Relaxed surfaces of Mn7Ir6AsNa (P4/nmm)

Miller indices refer to the conventional cell with roughly a = 3.9 Å, c = 28.9 Å. A slab's termination, or an adsorbate's site, needn't be the most stable one. Unless it was free, the lattice is the bulk crystal's, which may come from another functional.

A (111) slab (8 As, 48 Ir, 56 Mn and 8 Na atoms), relaxed in r2SCAN with the first 48 atoms held:
120
Lattice="5.5146 0 0 2.7573 29.0589 0 0 0 25.4587" pbc="T T F"
Mn 2.757 21.392 10.676
Mn 5.515 21.392 10.676
Ir 1.379 8.554 10.837
Ir 4.136 8.571 10.839
Mn 2.757 24.961 11.016
Mn 5.515 24.961 11.016
As 4.136 11.952 11.161
Na 1.379 12.949 11.256
Mn 2.757 28.536 11.357
Mn 5.515 28.536 11.357
Na 4.136 15.063 11.458
As 6.893 16.061 11.553
Mn 2.757 3.051 11.698
Mn 5.515 3.051 11.698
Ir 6.893 19.442 11.875
Ir 4.136 19.458 11.877
Mn 2.757 6.62 12.038
Mn 5.515 6.62 12.038
Ir 4.136 23.04 12.218
Ir 6.893 23.044 12.218
Mn 2.757 10.183 12.377
Mn 5.515 10.183 12.377
Ir 4.136 26.618 12.559
Ir 6.893 26.617 12.559
Ir 1.379 1.133 12.9
Ir 4.136 1.133 12.9
Mn 2.757 17.568 13.081
Mn 5.515 17.568 13.081
Ir 1.379 4.707 13.24
Ir 4.136 4.711 13.241
Mn 2.757 21.13 13.421
Mn 5.515 21.13 13.421
Ir 1.379 8.309 13.584
Ir 4.136 8.292 13.582
Mn 2.757 24.699 13.761
Mn 5.515 24.699 13.761
As 1.379 11.69 13.906
Na 4.136 12.688 14.001
Mn 2.757 28.274 14.102
Mn 5.515 28.274 14.102
Na 6.893 14.801 14.202
As 4.136 15.799 14.298
Mn 2.757 2.79 14.442
Mn 5.515 2.79 14.442
Ir 4.136 19.18 14.62
Ir 6.893 19.197 14.621
Mn 2.757 6.359 14.783
Mn 5.515 6.359 14.783
Ir 1.379 1.686 7.58
Ir 4.136 1.683 7.577
Mn 2.747 18.191 7.623
Mn 5.525 18.191 7.623
Na 4.136 12.561 7.709
As 1.379 11.346 7.775
Ir 1.379 5.183 7.898
Ir 4.136 5.196 7.907
Mn 2.763 21.647 8.008
Mn 5.509 21.647 8.008
Ir 4.136 8.706 8.196
Ir 1.379 8.865 8.212
Mn 2.756 25.229 8.366
Mn 5.516 25.229 8.366
Na 6.893 15.298 8.474
As 4.136 16.244 8.522
Mn 2.758 28.783 8.565
Mn 5.514 28.783 8.565
Mn 2.756 3.325 8.994
Mn 5.515 3.325 8.994
Ir 4.136 19.739 9.147
Ir 6.893 19.723 9.071
Mn 2.745 6.887 9.264
Mn 5.527 6.887 9.264
Ir 4.136 23.309 9.432
Ir 6.893 23.306 9.431
Mn 2.791 10.428 9.623
Mn 5.48 10.428 9.622
Ir 4.136 26.904 9.784
Ir 6.893 26.904 9.785
Ir 1.379 1.398 10.194
Ir 4.136 1.399 10.194
Mn 2.775 17.794 10.289
Mn 5.497 17.794 10.289
Ir 1.379 4.989 10.532
Ir 4.136 4.976 10.542
Ir 4.136 22.775 14.917
Ir 6.893 22.762 14.927
Mn 2.775 9.957 15.17
Mn 5.497 9.957 15.17
Ir 4.136 26.351 15.265
Ir 6.893 26.352 15.265
Ir 1.379 0.846 15.674
Ir 4.136 0.847 15.674
Mn 2.791 17.322 15.836
Mn 5.48 17.322 15.836
Ir 1.379 4.445 16.028
Ir 4.136 4.441 16.027
Mn 2.745 20.864 16.195
Mn 5.527 20.863 16.195
Ir 4.136 8.012 16.312
Ir 1.379 8.028 16.387
Mn 2.756 24.426 16.464
Mn 5.515 24.426 16.464
As 4.136 11.506 16.937
Mn 2.756 28.027 16.894
Mn 5.515 28.027 16.894
Na 1.379 12.453 16.985
Mn 2.756 2.522 17.093
Mn 5.516 2.522 17.093
Ir 6.893 18.886 17.247
Ir 4.136 19.044 17.263
Mn 2.763 6.103 17.451
Mn 5.509 6.103 17.451
Ir 4.136 22.555 17.552
Ir 6.893 22.567 17.561
Na 4.136 15.19 17.749
As 6.893 16.405 17.683
Mn 2.747 9.559 17.836
Mn 5.525 9.56 17.836
Ir 4.136 26.068 17.882
Ir 6.893 26.065 17.879
